Relaxed surfaces of K2Se22Zn21 (Pm)

Miller indices refer to the conventional cell with roughly a = 7.0 Å, b = 4.0 Å, c = 37.2 Å, beta = 90.0°. A slab's termination, or an adsorbate's site, needn't be the most stable one. Unless it was free, the lattice is the bulk crystal's, which may come from another functional.

A (011) slab (6 K, 66 Se and 63 Zn atoms), relaxed in r2SCAN+rVV10 with the first 52 atoms held:
135
Lattice="6.9294 0 0 -0.0289 37.4761 0 0 0 27.213" pbc="T T F"
Se 6.874 15.288 11.399
Zn 1.119 34.091 11.406
Zn 2.221 16.167 11.493
Se 3.425 34.983 11.502
Se 2.484 18.526 11.746
K 5.733 37.272 11.747
Zn 4.796 18.586 11.752
Se 1.139 2.08 11.991
Zn 2.198 20.873 11.997
Zn 3.447 2.971 12.086
Se 4.547 21.736 12.089
Se 3.445 5.388 12.345
Zn 5.752 6.192 12.431
Zn 4.604 24.186 12.352
Se 6.903 25.003 12.439
Se 5.751 8.62 12.691
Zn 6.899 27.431 12.699
Zn 1.13 9.426 12.777
Se 2.281 28.225 12.784
Se 1.134 11.854 13.037
Zn 2.279 30.657 13.044
Zn 3.441 12.68 13.126
Se 4.584 31.463 13.13
Se 3.394 15.101 13.385
Zn 4.582 33.882 13.389
Zn 5.703 15.848 13.465
Se 6.891 34.767 13.484
Se 6.202 18.306 13.728
K 2.267 37.06 13.73
Se 4.604 1.867 13.974
Zn 5.757 20.781 13.993
Zn 6.911 2.759 14.069
Se 1.118 21.572 14.077
Se 6.909 5.176 14.328
Zn 1.131 23.986 14.336
Zn 2.287 5.977 14.414
Se 3.444 24.776 14.42
Se 2.286 8.405 14.674
Zn 3.441 27.209 14.681
Zn 4.592 9.214 14.76
Se 5.743 28.023 14.768
Se 4.588 11.641 15.02
Zn 5.742 30.453 15.028
Zn 6.897 12.431 15.105
Se 1.121 31.247 15.113
Se 6.874 14.864 15.365
Zn 1.119 33.667 15.372
Zn 2.221 15.742 15.459
Se 3.425 34.558 15.467
Se 2.484 18.102 15.711
Zn 4.796 18.162 15.718
K 5.733 36.847 15.712
Se 1.881 19.139 7.399
K 5.917 0.263 7.563
Se 1.154 2.492 7.946
Se 4.657 22.196 7.94
Se 3.351 5.919 8.231
Zn 2.517 21.186 8.259
Se 0.078 25.375 8.319
Se 5.653 9.104 8.575
Zn 3.107 3.598 8.659
Se 2.379 28.592 8.652
Zn 4.922 24.381 8.84
Se 0.996 12.327 8.913
Zn 5.434 6.757 8.987
Se 4.68 31.812 8.987
Zn 3.107 18.532 9.227
Zn 0.307 27.578 9.198
Zn 0.788 9.979 9.32
Se 3.231 15.554 9.298
Se 5.616 18.675 9.504
Zn 2.608 30.793 9.534
Se 6.892 35.221 9.459
Zn 3.05 13.188 9.68
K 2.247 37.454 9.707
Zn 5.375 16.318 9.886
Zn 5.704 21.304 9.9
Zn 4.932 33.97 9.928
Se 4.623 2.263 9.962
Zn 0.037 3.085 10.01
Se 1.102 21.966 10.124
Zn 1.081 24.419 10.315
Se -0.003 5.547 10.383
Zn 2.309 6.357 10.382
Se 3.408 25.205 10.488
Se 2.304 8.81 10.733
Zn 4.629 9.589 10.716
Zn 3.395 27.67 10.661
Se 5.72 28.444 10.816
Zn 5.692 30.901 11.016
Se 4.605 12.046 11.076
Zn 0.004 12.831 11.064
Se 1.095 31.668 11.146
Se 1.153 1.671 15.957
Zn 2.244 20.507 16.04
Zn 3.481 2.448 16.137
Se 4.63 21.302 16.075
Se 3.472 4.95 16.266
Zn 4.576 23.803 16.393
Se 6.89 24.597 16.379
Zn 5.784 5.712 16.466
Se 5.78 8.199 16.627
Se 2.259 27.821 16.712
Zn 1.178 8.935 16.817
Zn 6.863 27.062 16.754
Se 1.151 11.433 16.997
Se 4.566 31.089 17.041
Zn 3.507 12.166 17.141
Zn 2.263 30.285 17.1
Se 3.628 14.652 17.226
Se -0.003 34.36 17.427
Zn 6.545 2.653 17.531
Zn 6.011 15.664 17.54
Zn 6.302 20.203 17.463
Zn 4.59 33.579 17.494
Zn 1.492 23.445 17.783
Zn 1.975 5.803 17.898
Se 4.59 1.468 17.995
Se 5.633 17.961 17.959
Zn 3.773 26.653 18.128
Se 1.373 21.1 18.226
Zn 4.261 9.012 18.262
K 2.256 36.649 18.348
Se 6.827 4.839 18.461
Se 3.562 24.297 18.528
Zn 6.047 29.889 18.453
Zn 6.513 12.219 18.615
Zn 1.888 14.701 18.665
Se 2.195 8.02 18.808
Zn 1.511 33.047 18.782
Se 5.826 27.529 18.881
Se 4.456 11.232 19.166
Se 1.192 30.703 19.212
Se 3.498 33.998 19.545
Se 6.77 14.441 19.565

A (210) slab (8 K, 88 Se and 84 Zn atoms), relaxed in r2SCAN+rVV10 with the first 74 atoms held:
180
Lattice="10.5663 0 0 -0.019 37.2632 0 0 0 25.6576" pbc="T T F"
Se 2.252 2.306 10.892
Zn 2.246 9.694 10.89
Se 2.249 12.136 10.894
Se 2.239 21.909 10.888
Zn 2.247 24.337 10.899
Se 2.241 31.639 10.897
Zn 2.239 34.073 10.896
Zn 10.554 3.202 11.327
Se 10.553 5.632 11.327
Zn 10.545 12.929 11.322
Se 10.53 15.376 11.306
Se 10.549 25.146 11.334
Zn 10.546 27.588 11.332
Se 10.541 34.966 11.331
Zn 8.257 16.152 11.731
K 8.295 0.008 11.766
Zn 8.288 6.441 11.762
Se 8.288 8.883 11.763
Zn 8.292 21.113 11.774
Se 8.283 28.396 11.768
Zn 8.282 30.84 11.769
Se 8.583 18.623 12.108
Se 6.03 2.304 12.2
Zn 6.022 9.693 12.196
Se 6.02 12.133 12.195
Se 5.993 21.86 12.169
Zn 6.03 24.324 12.214
Se 6.017 31.643 12.203
Zn 6.016 34.075 12.203
Zn 6.156 18.692 12.355
Zn 3.766 3.201 12.635
Se 3.765 5.631 12.635
Zn 3.762 12.965 12.637
Se 3.731 15.4 12.603
Se 3.764 25.13 12.646
Zn 3.762 27.577 12.645
Se 3.752 34.968 12.638
Zn 1.456 16.258 13.025
Zn 1.442 20.992 13.011
K 1.506 0.008 13.073
Zn 1.5 6.437 13.069
Se 1.499 8.879 13.07
Se 1.496 28.385 13.078
Zn 1.494 30.831 13.078
Se 1.629 18.631 13.226
Se 9.808 2.304 13.508
Zn 9.802 9.692 13.505
Se 9.804 12.134 13.51
Se 9.794 21.907 13.504
Zn 9.802 24.335 13.515
Se 9.796 31.638 13.512
Zn 9.795 34.071 13.512
Zn 7.543 3.2 13.943
Se 7.542 5.63 13.943
Zn 7.534 12.927 13.938
Se 7.519 15.374 13.922
Se 7.538 25.144 13.949
Zn 7.535 27.586 13.948
Se 7.53 34.965 13.946
Zn 5.246 16.15 14.346
K 5.284 0.006 14.381
Zn 5.277 6.439 14.377
Se 5.277 8.881 14.378
Zn 5.281 21.112 14.39
Se 5.272 28.395 14.384
Zn 5.271 30.839 14.384
Se 5.572 18.622 14.724
Se 3.019 2.302 14.816
Zn 3.011 9.691 14.811
Se 3.009 12.132 14.81
Se 2.982 21.858 14.785
Zn 3.019 24.322 14.829
Se 3.006 31.641 14.818
Zn 3.005 34.074 14.819
K 7.404 0.23 7.554
Se 7.636 18.676 7.649
Se 7.541 28.209 7.647
Se 7.676 9.128 7.681
Se 5.395 12.283 8.111
Se 5.03 21.834 8.095
Se 5.063 31.508 8.133
Se 5.26 2.322 8.192
Zn 7.142 20.888 8.319
Zn 7.134 30.385 8.265
Se 3.099 5.736 8.543
Se 3.132 15.446 8.513
Se 2.821 25.056 8.642
Zn 7.26 7.165 8.696
Zn 5.706 10.013 8.711
Se 0.646 18.536 8.729
Se 2.913 34.89 8.687
Zn 4.956 24.115 8.824
Zn 4.948 33.759 8.846
K 0.94 0.075 8.903
Se 0.854 8.998 9.029
Se 0.613 28.205 9.038
Zn 3.452 13.127 9.116
Zn 6.155 17.724 9.144
Zn 3.48 3.474 9.196
Zn 2.804 27.377 9.308
Se 9.155 2.211 9.49
Se 9.178 12.255 9.471
Se 9.061 21.83 9.502
Se 9.006 31.541 9.471
Zn 1.194 6.712 9.575
Zn 9.218 9.811 9.633
Zn 1.319 16.427 9.648
Zn 8.997 18.523 9.671
Zn 0.67 20.66 9.687
Zn 0.597 30.466 9.677
Zn 6.908 27.752 9.825
Zn 6.869 2.819 9.928
Se 6.86 15.475 9.883
Se 6.802 34.964 9.853
Zn 6.917 12.774 9.961
Se 6.73 25.166 10.013
Se 6.772 5.469 10.096
Zn 8.837 24.157 10.089
Zn 8.85 33.801 10.185
Zn 4.502 21.078 10.326
Zn 4.476 6.355 10.433
Zn 4.527 15.857 10.414
Zn 4.53 30.852 10.41
K 4.483 37.227 10.354
Se 4.539 8.875 10.454
Se 4.583 28.366 10.504
Se 4.511 18.595 10.629
Zn 3.274 18.857 14.934
Se 0.681 5.612 15.181
Se 0.587 15.474 15.19
Se 0.725 25.134 15.249
Se 0.721 34.963 15.222
Zn 0.71 12.91 15.319
Zn 0.799 27.669 15.307
Zn 0.723 3.105 15.353
Zn 0.424 18.21 15.429
Se 8.759 18.677 15.521
Zn 7.012 9.86 15.632
Se 9.069 28.54 15.58
Se 9.106 8.822 15.684
Zn 8.807 21.097 15.82
Zn 8.843 31.211 15.814
Zn 8.947 6.235 15.906
Zn 4.727 3.567 15.956
Zn 4.709 13.22 16.05
Se 6.793 2.402 16.135
Zn 8.431 16.35 16.081
Zn 6.59 24.281 16.108
K 8.882 37.236 16.059
Se 6.855 12.173 16.209
Se 6.588 21.866 16.228
Zn 4.034 27.36 16.154
Se 6.571 31.574 16.24
Zn 6.589 34.074 16.309
Zn 2.429 6.648 16.386
Zn 2.504 16.09 16.377
Se 4.38 35.006 16.526
Se 4.622 5.825 16.642
Zn 1.685 20.963 16.599
Zn 1.761 30.646 16.571
Se 4.715 15.497 16.683
Se 4.375 25.06 16.674
Zn 0.28 9.939 16.874
Zn 10.074 24.026 16.99
Zn 8.561 26.909 17.045
Zn 9.985 33.863 16.968
Se 2.412 8.972 17.053
Se 2.216 18.585 17.081
Se 2.144 28.333 17.176
Zn 8.653 3.577 17.392
Zn 8.705 13.357 17.446
Se 0.071 2.287 17.474
Se 0.206 12.23 17.56
Se 10.35 21.768 17.631
Se 10.439 31.574 17.583
K 2.244 37.126 17.554
Se 8.129 24.94 18.038
Se 8.158 34.844 17.961
Se 8.3 5.771 18.059
Se 8.211 15.466 18.177

A (001) slab (2 K, 22 Se and 21 Zn atoms), relaxed in r2SCAN+rVV10 with the first 30 atoms held:
45
Lattice="3.9884 0 0 0 6.9294 0 0 0 50.5231" pbc="T T F"
Zn 1.994 3.469 14.365
Zn 0 6.928 14.375
Se 0 2.31 15.174
Se 1.994 5.772 15.184
Zn 0 2.308 17.619
Zn 1.994 5.771 17.628
Se 1.994 1.15 18.426
Se 0 4.613 18.43
Zn 1.994 1.148 20.86
Zn 0 4.611 20.863
Se 1.994 3.454 21.756
Se 0 6.92 21.753
K 0 2.296 24.059
K 1.994 5.762 24.058
Se 1.994 1.139 26.356
Se 0 4.604 26.355
Zn 1.994 3.447 27.252
Zn 0 6.911 27.252
Se 1.994 3.445 29.682
Se 0 6.909 29.683
Zn 0 2.287 30.489
Zn 1.994 5.752 30.492
Se 0 2.286 32.931
Se 1.994 5.751 32.933
Zn 1.994 1.13 33.744
Zn 0 4.592 33.744
Se 1.994 1.134 36.186
Se 0 4.588 36.184
Zn 1.994 3.441 37.016
Zn 0 6.897 36.979
Zn 0 2.292 7.504
Zn 1.994 5.873 8.495
Se 1.994 1.273 8.601
Se 0 4.588 8.61
Zn 1.994 1.164 11.084
Zn 0 4.617 11.122
Se 0 0.004 11.91
Se 1.994 3.465 11.908
Se 1.994 3.438 39.439
Se 0 6.907 39.41
Zn 0 2.268 40.328
Zn 1.994 5.769 40.281
Se 0 2.191 42.721
Se 1.994 5.848 42.712
Zn 0 4.521 42.77

A (103) slab (4 K, 44 Se and 42 Zn atoms), relaxed in r2SCAN+rVV10 with the first 33 atoms held:
90
Lattice="3.9884 0 0 0 42.6837 0 0 0 27.7977" pbc="T T F"
Zn 0 18.565 11.869
Se 0 3.777 11.951
Zn 0 8.446 11.994
Se 0 22.475 12.066
Zn 0 36.5 12.21
Se 1.994 0.308 12.562
Zn 1.994 5.042 12.57
K 0 40.416 12.674
Zn 1.994 33.107 12.778
Se 1.994 37.847 12.783
Zn 0 1.652 13.136
Se 1.994 19.311 13.063
Se 0 15.679 13.197
Zn 0 29.702 13.351
Se 0 34.377 13.394
Se 1.994 12.286 13.829
Zn 1.994 16.921 13.889
Zn 1.994 26.284 13.943
Se 1.994 30.975 13.968
Se 0 8.876 14.401
Zn 0 13.555 14.448
Zn 0 22.813 14.484
Se 0 27.57 14.539
Se 1.994 5.471 14.976
Zn 1.994 10.148 15.019
Se 1.994 24.135 15.09
Zn 1.994 38.19 15.235
Se 0 2.001 15.586
Zn 0 6.74 15.592
K 1.994 42.108 15.699
Zn 0 34.799 15.801
Se 0 39.538 15.808
Se 0 20.87 15.871
Se 1.994 8.866 7.677
Se 0 5.462 8.274
Se 0 24.471 8.309
Zn 1.994 23.211 8.422
Zn 0 9.523 8.695
Se 1.994 2.1 8.807
Zn 1.994 6.642 8.843
Zn 0 19.536 9.013
Se 1.994 20.88 8.973
K 1.994 39.094 9.185
Zn 0 3.334 9.426
Se 0 36.335 9.63
Se 0 41.374 9.569
Se 0 17.42 9.822
Zn 1.994 35.136 9.802
Zn 1.994 0.048 10.042
Se 1.994 13.975 9.985
Se 1.994 32.766 10.188
Zn 0 31.559 10.421
Zn 0 24.556 10.749
Se 0 29.23 10.744
Zn 0 14.989 10.754
Se 0 10.628 10.888
Zn 1.994 27.967 10.885
Zn 1.994 11.929 11.219
Se 1.994 7.221 11.42
Zn 1.994 21.224 11.487
Se 1.994 25.732 11.509
Zn 1.994 3.238 16.021
Se 1.994 17.538 16.237
Se 1.994 36.028 16.396
Zn 1.994 31.266 16.604
Se 0 32.604 16.888
Se 0 14.051 16.989
Zn 1.994 15.353 16.983
Zn 0 18.795 17.008
Zn 0 28.021 17.147
Zn 1.994 24.957 17.405
Zn 0 11.739 17.471
Se 1.994 10.483 17.593
Se 1.994 29.203 17.731
Zn 0 22.12 17.879
Zn 1.994 8.149 18.014
Se 0 6.938 18.188
Se 0 25.841 18.282
Zn 0 39.795 18.336
Zn 0 4.554 18.533
Se 1.994 3.363 18.676
Se 1.994 41.165 18.782
Zn 1.994 36.535 18.948
Zn 0 33.663 19.084
Se 1.994 22.577 19.186
K 0 0.69 19.394
Se 0 18.848 19.412
Zn 1.994 20.203 19.355
Se 0 37.738 19.558
Se 1.994 34.333 20.116

A (103) slab (4 K, 44 Se and 42 Zn atoms), relaxed in r2SCAN+rVV10 with the first 32 atoms held:
90
Lattice="3.9884 0 0 0 42.6837 0 0 0 27.7963" pbc="T T F"
Se 1.994 0.308 11.99
Zn 1.994 5.042 11.999
K 0 40.416 12.102
Zn 1.994 33.107 12.206
Se 1.994 37.847 12.211
Se 1.994 19.311 12.491
Zn 0 1.652 12.564
Se 0 15.679 12.625
Zn 0 29.702 12.779
Se 0 34.377 12.822
Se 1.994 12.286 13.258
Zn 1.994 16.921 13.317
Zn 1.994 26.284 13.371
Se 1.994 30.975 13.396
Se 0 8.876 13.829
Zn 0 13.555 13.877
Zn 0 22.813 13.912
Se 0 27.57 13.967
Se 1.994 5.471 14.404
Zn 1.994 10.148 14.447
Se 1.994 24.135 14.518
Zn 1.994 38.19 14.663
Se 0 2.001 15.014
Zn 0 6.74 15.02
K 1.994 42.108 15.127
Zn 0 34.799 15.229
Se 0 39.538 15.236
Se 0 20.87 15.299
Zn 1.994 3.345 15.589
Se 1.994 17.344 15.704
Zn 1.994 31.393 15.807
Se 1.994 36.068 15.847
Se 0 5.504 7.683
Se 1.994 2.101 8.242
Se 1.994 21.004 8.341
K 1.994 39.151 8.401
Zn 0 19.632 8.473
Zn 1.994 6.177 8.716
Zn 0 3.308 8.855
Se 0 41.359 9.018
Se 0 36.474 9.123
Se 0 17.434 9.205
Zn 1.994 35.281 9.264
Zn 1.994 0.046 9.465
Se 1.994 13.961 9.455
Se 1.994 32.896 9.615
Zn 0 31.681 9.786
Se 0 10.623 10.077
Zn 0 15.036 10.089
Se 0 29.347 10.214
Zn 1.994 28.079 10.297
Zn 1.994 11.836 10.587
Zn 1.994 21.034 10.71
Zn 0 24.467 10.832
Se 1.994 25.777 10.832
Se 1.994 7.229 10.914
Zn 0 8.567 11.191
Zn 0 18.355 11.328
Se 0 3.811 11.404
Se 0 22.269 11.547
Zn 0 36.611 11.774
Zn 0 18.654 16.143
Se 0 14.114 16.306
Se 0 32.616 16.385
Zn 0 27.942 16.527
Zn 1.994 24.991 16.794
Zn 0 11.868 16.891
Se 1.994 29.212 16.937
Se 1.994 10.612 17.067
Zn 1.994 15.297 17.051
Zn 0 22.162 17.257
Zn 1.994 8.28 17.354
Se 0 7.08 17.614
Se 0 25.84 17.741
Zn 0 39.8 17.758
Zn 0 4.71 17.99
Se 1.994 3.512 18.169
Se 1.994 41.158 18.229
Zn 1.994 36.514 18.373
K 0 0.756 18.61
Se 1.994 22.636 18.611
Se 0 18.979 18.727
Zn 1.994 20.298 18.706
Zn 0 33.211 18.959
Se 0 37.747 18.99
Zn 1.994 30.332 19.128
Zn 0 16.669 19.359
Se 1.994 15.421 19.496
Se 1.994 34.383 19.526
Se 0 30.984 20.14

A (013) slab (6 K, 66 Se and 63 Zn atoms), relaxed in r2SCAN+rVV10 with the first 48 atoms held:
135
Lattice="6.9294 0 0 -0.0289 39.1371 0 0 0 26.4272" pbc="T T F"
Zn 6.897 15.968 11.028
Se 1.121 35.611 11.052
Se 4.604 4.633 11.577
Zn 5.757 24.37 11.632
Se 5.751 11.506 11.69
Zn 6.899 31.144 11.712
Se 6.874 18.298 11.776
Zn 1.119 37.928 11.796
Zn 6.911 5.487 11.852
Zn 1.13 12.278 11.938
Se 1.118 25.127 11.875
Zn 2.221 19.139 12.046
Se 2.281 31.905 11.957
Se 3.425 38.782 12.07
Se 6.909 7.801 12.595
Zn 1.131 27.439 12.617
Se 1.134 14.603 12.684
Zn 2.279 34.233 12.704
K 5.762 1.836 12.774
Zn 2.287 8.569 12.841
Se 2.484 21.398 12.772
Zn 4.796 21.456 12.79
Zn 3.441 15.393 12.938
Se 3.444 28.195 12.86
Se 4.584 35.005 12.952
Se 1.139 4.024 13.476
Zn 2.198 23.646 13.494
Se 2.286 10.894 13.588
Zn 3.441 30.525 13.608
Se 3.394 17.712 13.683
Zn 4.582 37.322 13.696
Zn 3.447 4.877 13.75
Zn 4.592 11.668 13.836
Se 4.547 24.472 13.759
Zn 5.703 18.427 13.912
Se 5.743 31.305 13.858
Se 6.891 38.169 13.968
Se 3.445 7.191 14.493
Zn 4.604 26.818 14.512
Se 4.588 13.992 14.583
Zn 5.742 33.632 14.606
K 2.296 1.228 14.673
Zn 5.752 7.962 14.741
Se 6.202 20.78 14.668
Zn 6.897 14.748 14.826
Se 6.903 27.6 14.763
Se 1.121 34.392 14.85
Se 4.604 3.413 15.375
Se 4.477 5.955 7.691
Se 5.608 12.727 7.69
Se 6.456 20.127 7.896
Se 1.336 26.183 7.873
Se 2.416 33.109 7.924
Se 3.6 0.607 7.998
Se 2.845 22.683 8.32
K 5.748 3.228 8.378
Zn 6.461 6.781 8.617
Se 6.775 9.128 8.646
Zn 0.619 13.513 8.614
Zn 1.579 0.071 8.724
Zn 6.222 25.874 8.738
Se 0.918 15.907 8.781
Se 3.561 29.371 8.819
Zn 0.365 32.786 8.772
Zn 1.631 20.691 8.88
Zn 4.956 21.792 8.945
Se 4.742 36.136 8.949
Zn 1.542 28.197 9.164
Zn 2.684 35.08 9.305
Zn 1.908 9.767 9.541
Zn 2.988 16.489 9.649
Se 1.078 5.23 9.685
Zn 2.207 24.566 9.708
Zn 3.229 31.549 9.726
Zn 3.412 6.065 9.796
Se 2.28 12.128 9.792
Zn 4.676 12.812 9.808
Se 3.227 18.952 9.792
Zn 4.419 38.368 9.836
Zn 5.663 19.254 9.97
Se 4.428 25.764 10.095
Se 6.787 0.207 10.181
Se 5.554 32.517 10.175
K 2.382 2.596 10.725
Se 3.453 8.37 10.732
Zn 4.529 28.183 10.71
Zn 5.774 9.221 10.839
Se 4.58 15.168 10.808
Zn 5.676 34.957 10.812
Se 6.224 22.106 10.923
Se -0.016 28.826 10.884
Zn 5.702 23.072 15.482
Zn 0.061 4.111 15.645
Se 5.742 10.278 15.556
Se 6.887 17.049 15.57
Se 1.041 23.974 15.584
Zn 6.863 29.861 15.617
Zn 1.124 36.738 15.643
Zn 1.197 10.937 15.745
Se 2.265 30.697 15.714
Zn 2.25 17.959 15.923
Se 3.453 37.569 15.881
Se 0.158 6.554 16.261
Se 1.302 13.348 16.37
Zn 2.461 22.343 16.552
Se 3.433 26.928 16.646
Zn 2.167 32.979 16.64
Zn 2.47 7.529 16.712
Zn 1.046 26.23 16.652
Zn 3.61 14.422 16.794
Se 4.571 33.78 16.766
Zn 5.132 36.103 16.804
Zn 3.79 29.263 16.919
Se 2.629 20.082 17.01
Zn 5.011 20.394 17.007
K 5.606 0.721 17.105
Zn 3.014 4.027 17.089
Zn 4.188 10.841 17.295
Se 1.081 2.762 17.354
Zn 5.33 6.265 17.636
Se 2.147 9.709 17.622
Zn 5.435 17.615 17.562
Se 4.522 23.147 17.567
Se 3.307 16.555 17.677
Zn 6.46 13.174 17.751
Zn 5.097 25.46 17.826
Se 5.84 29.971 17.803
Se 0.043 37.097 17.787
Zn 6.176 32.305 17.895
Se 3.286 5.961 18.509
Se 4.421 12.821 18.619
Se 6.379 19.414 18.607
Se 0.038 26.414 18.727
Se 1.26 32.986 18.811
K 2.567 35.75 19.11

A (013) slab (6 K, 66 Se and 63 Zn atoms), relaxed in r2SCAN+rVV10 with the first 48 atoms held:
135
Lattice="6.9294 0 0 -0.0289 39.1371 0 0 0 26.427" pbc="T T F"
Se 6.92 0.252 11.052
Se 3.445 8.41 11.577
Zn 4.604 28.037 11.596
Se 4.588 15.211 11.667
Zn 5.742 34.851 11.689
K 2.296 2.447 11.757
Zn 5.752 9.181 11.825
Se 6.202 22 11.752
Se 6.903 28.819 11.847
Zn 6.897 15.968 11.91
Se 1.121 35.611 11.934
Se 4.604 4.633 12.459
Zn 5.757 24.37 12.513
Se 5.751 11.506 12.571
Zn 6.899 31.144 12.594
Zn 6.911 5.487 12.733
Se 6.874 18.298 12.658
Zn 1.119 37.928 12.678
Zn 1.13 12.278 12.819
Se 1.118 25.127 12.756
Se 2.281 31.905 12.838
Zn 2.221 19.139 12.928
Se 3.425 38.782 12.952
Se 6.909 7.801 13.476
Zn 1.131 27.439 13.498
Se 1.134 14.603 13.566
Zn 2.279 34.233 13.586
K 5.762 1.836 13.655
Zn 2.287 8.569 13.723
Se 2.484 21.398 13.653
Zn 4.796 21.456 13.672
Se 3.444 28.195 13.741
Zn 3.441 15.393 13.82
Se 4.584 35.005 13.834
Se 1.139 4.024 14.358
Zn 2.198 23.646 14.375
Se 2.286 10.894 14.469
Zn 3.441 30.525 14.489
Zn 3.447 4.877 14.632
Se 3.394 17.712 14.564
Se 4.547 24.472 14.64
Zn 4.582 37.322 14.577
Zn 4.592 11.668 14.718
Se 5.743 31.305 14.74
Zn 5.703 18.427 14.794
Se 6.891 38.169 14.85
Se 3.445 7.191 15.375
Zn 4.604 26.818 15.394
K 1.992 7.042 7.324
Se 3.31 9.799 7.617
Se 4.538 16.34 7.74
Se 6.122 23.202 7.776
Se 0.172 29.991 7.81
Se 1.281 36.843 7.917
Zn 5.318 10.499 8.535
Se 4.518 5.7 8.642
Se 5.659 12.829 8.625
Zn 6.425 17.292 8.624
Zn 5.062 29.627 8.673
Se 6.785 19.638 8.796
Se 1.362 26.307 8.785
Se 2.432 33.1 8.809
Zn 6.166 36.543 8.792
Zn 6.237 25.126 8.975
Se 3.513 0.907 9.075
Zn 0.39 31.971 9.134
K 5.911 2.953 9.339
Zn 1.552 38.778 9.338
Zn 0.786 13.523 9.509
Se 2.564 22.695 9.452
Zn 6.355 6.702 9.625
Zn 4.908 22.496 9.601
Se -0.007 9.02 9.664
Zn 0.994 28.424 9.656
Zn 2.098 35.279 9.715
Zn 2.397 9.819 9.784
Se 1.157 15.85 9.792
Zn 3.524 16.63 9.798
Zn 1.816 20.519 9.808
Se 3.3 29.474 10.068
Se 4.408 36.255 10.167
Se 1.108 5.235 10.549
Zn 2.276 24.841 10.532
Se 2.308 12.092 10.717
Zn 3.386 31.881 10.688
Zn 3.44 6.068 10.786
Zn 4.629 12.955 10.806
Se 3.375 18.908 10.818
Se 4.636 25.728 10.815
Zn 4.504 38.697 10.784
Zn 5.685 19.674 10.918
Se 5.766 32.538 10.873
Se 4.586 13.974 15.53
Zn 5.818 7.838 15.616
Se 6.141 20.687 15.617
Se 6.888 27.684 15.604
Zn 5.718 33.592 15.588
K 2.21 1.073 15.702
Zn 0.051 14.607 15.719
Se 1.113 34.434 15.695
Se 4.734 3.454 16.247
Se 5.923 10.271 16.248
Se 0.099 17.021 16.366
Zn 5.663 23.414 16.461
Zn 0.145 4.428 16.592
Se 1.075 23.976 16.569
Zn 6.81 30.024 16.628
Se 2.285 30.676 16.633
Zn 1.153 36.742 16.63
Zn 1.319 11.209 16.693
Se 3.487 37.576 16.744
Zn 2.373 18.055 16.76
Zn 1.533 26.394 16.798
Zn 2.659 33.039 16.885
Zn 1.88 7.707 17.123
Zn 3.029 14.476 17.274
Zn 4.624 20.793 17.416
Se 6.749 6.657 17.48
Se 0.974 13.377 17.605
Zn 2.446 22.387 17.634
Se 3.63 26.893 17.635
Zn 3.015 3.589 17.704
Zn 4.189 10 17.657
Zn 5.259 16.829 17.752
Zn 3.945 29.285 17.812
Se 4.72 33.678 17.782
Zn 5.033 36.026 17.811
K 5.77 0.443 18.068
Se 2.496 19.997 18.115
Se 0.995 3.054 18.432
Se 2.143 9.671 18.511
Se 4.609 22.96 18.52
Se 3.226 16.437 18.611
Se 5.881 30.07 18.747
Se 0.089 36.848 18.736
